Relaxed structures from a DFT study of these cases:
- solid Ga(C9H11F6N2O)(Me)2 (C9H11F6N2O has SMILES CN(C)CCN=C(C=C([O-])C(F)(F)F)C(F)(F)F); molecular crystal, 4 formula units per primitive cell, hypothetical packing copied from the In analogue, an ordered model of a disordered crystal
- gaseous Ga(C9H11F6N2O)(Me)2 (C9H11F6N2O has SMILES CN(C)CCN=C(C=C([O-])C(F)(F)F)C(F)(F)F); 4 formula units per primitive cell, hypothetical packing copied from the In analogue, an ordered model of a disordered crystal

They can include metastable forms, forms that only their symmetry keeps from distorting, and reference structures, such as a clean host or a free molecule. Many lattices were held, and may come from another functional.

The crystal (GaC11H17N2OF6), relaxed in rev-vdW-DF2 with the lattice free:
{"group": "P2_1/c", "cell": {"a": 10.325, "b": 10.573, "c": 16.048, "beta": 121.97}, "sites": [["C", "4e", 0.0009, 0.1182, 0.6634], ["C", "4e", 0.0344, 0.2126, 0.5402], ["C", "4e", 0.058, 0.0187, 0.1421], ["C", "4e", 0.199, 0.6727, 0.3023], ["C", "4e", 0.2211, 0.6569, 0.9989], ["C", "4e", 0.3, 0.7463, 0.5807], ["C", "4e", 0.3165, 0.1417, 0.9773], ["C", "4e", 0.3283, 0.2167, 0.4595], ["C", "4e", 0.3748, 0.5263, 0.6001], ["C", "4e", 0.3809, 0.1003, 0.0737], ["C", "4e", 0.4752, 0.5522, 0.7118], ["F", "4e", 0.1861, 0.1621, 0.4136], ["F", "4e", 0.3821, 0.1986, 0.399], ["F", "4e", 0.3956, 0.6052, 0.7487], ["F", "4e", 0.4063, 0.1319, 0.7661], ["F", "4e", 0.4194, 0.1483, 0.5428], ["F", "4e", 0.4602, 0.5549, 0.2348], ["Ga", "4e", 0.1333, 0.6038, 0.3889], ["H", "4e", 0.007, 0.7169, 0.5188], ["H", "4e", 0.0295, 0.0255, 0.6451], ["H", "4e", 0.0449, 0.1201, 0.5118], ["H", "4e", 0.0565, 0.5811, 0.6612], ["H", "4e", 0.0755, 0.0219, 0.0802], ["H", "4e", 0.0792, 0.6026, 0.8123], ["H", "4e", 0.0996, 0.7091, 0.2339], ["H", "4e", 0.1061, 0.1606, 0.724], ["H", "4e", 0.1481, 0.242, 0.6005], ["H", "4e", 0.157, 0.0647, 0.2057], ["H", "4e", 0.2143, 0.5655, 0.0303], ["H", "4e", 0.244, 0.7434, 0.6232], ["H", "4e", 0.2509, 0.5957, 0.2838], ["H", "4e", 0.2832, 0.7496, 0.3365], ["H", "4e", 0.2872, 0.6409, 0.9639], ["H", "4e", 0.4181, 0.7231, 0.131], ["H", "4e", 0.445, 0.1683, 0.1322], ["N", "4e", 0.0687, 0.7025, 0.9227], ["N", "4e", 0.2949, 0.6199, 0.5404], ["O", "4e", 0.2449, 0.0772, 0.899]]}

A free molecule (11 C, 6 F, 1 Ga, 17 H, 2 N and 1 O atoms), relaxed in rev-vdW-DF2:
38
pbc="F F F"
H -2.302 0.32 -2.962
H -1.421 -2.32 1.037
H -0.122 -2.728 -0.091
H 3.095 -1.385 2.662
H 1.966 -0.087 3.169
H 3.248 0.265 1.976
H 2.812 -2.386 0.386
H 3.159 -0.723 -0.191
H 1.701 -1.562 -0.761
H 0.92 -2.688 2.044
H 0.06 -1.21 2.556
H -0.751 2.54 2.32
H 0.579 1.635 3.08
H -1.013 0.864 2.835
H 2.564 1.691 -0.339
H 1.288 2.749 -0.991
H 1.527 1.123 -1.672
F -1.687 3.845 -2.49
F -3.559 3.426 -1.42
F -3.156 2.457 -3.35
F -0.545 -2.697 -2.299
F -2.452 -2.852 -1.199
F -2.382 -1.887 -3.156
O -1.406 2.079 -0.292
C -1.848 0.455 -1.986
C -1.879 1.727 -1.414
C -1.393 -0.688 -1.296
N -0.75 -0.69 -0.141
C -2.581 2.863 -2.18
C -1.704 -2.027 -1.991
C -0.489 -1.941 0.586
C 2.531 -0.494 2.321
C 2.358 -1.414 0.105
C 0.532 -1.707 1.696
C -0.276 1.551 2.394
C 1.539 1.709 -0.74
N 1.612 -0.831 1.229
Ga 0.227 1.02 0.563

A free molecule (11 C, 6 F, 1 Ga, 17 H, 2 N and 1 O atoms), relaxed in rev-vdW-DF2:
38
pbc="F F F"
H -2.297 0.376 -2.968
H -1.472 -2.304 1.011
H -0.166 -2.719 -0.107
H 1.915 -0.125 3.193
H 3.229 0.195 2.026
H 3.027 -1.448 2.716
H 2.767 -2.456 0.438
H 3.164 -0.804 -0.137
H 1.7 -1.612 -0.736
H 0.838 -2.711 2.052
H 0.002 -1.214 2.55
H -0.961 0.882 2.842
H -0.727 2.55 2.29
H 0.624 1.677 3.051
H 1.368 2.687 -1.028
H 1.582 1.041 -1.67
H 2.614 1.618 -0.337
F -1.562 3.915 -2.461
F -3.486 3.489 -1.488
F -2.998 2.553 -3.415
F -2.53 -2.791 -1.169
F -2.506 -1.821 -3.124
F -0.66 -2.683 -2.335
O -1.339 2.122 -0.313
C -1.835 0.501 -1.995
C -1.818 1.779 -1.435
C -1.42 -0.653 -1.299
N -0.766 -0.674 -0.15
C -2.475 2.934 -2.212
C -1.789 -1.983 -1.985
C -0.53 -1.933 0.572
C 2.489 -0.547 2.359
C 2.342 -1.475 0.144
C 0.478 -1.722 1.697
C -0.238 1.569 2.377
C 1.595 1.647 -0.751
N 1.586 -0.87 1.249
Ga 0.255 1.011 0.551
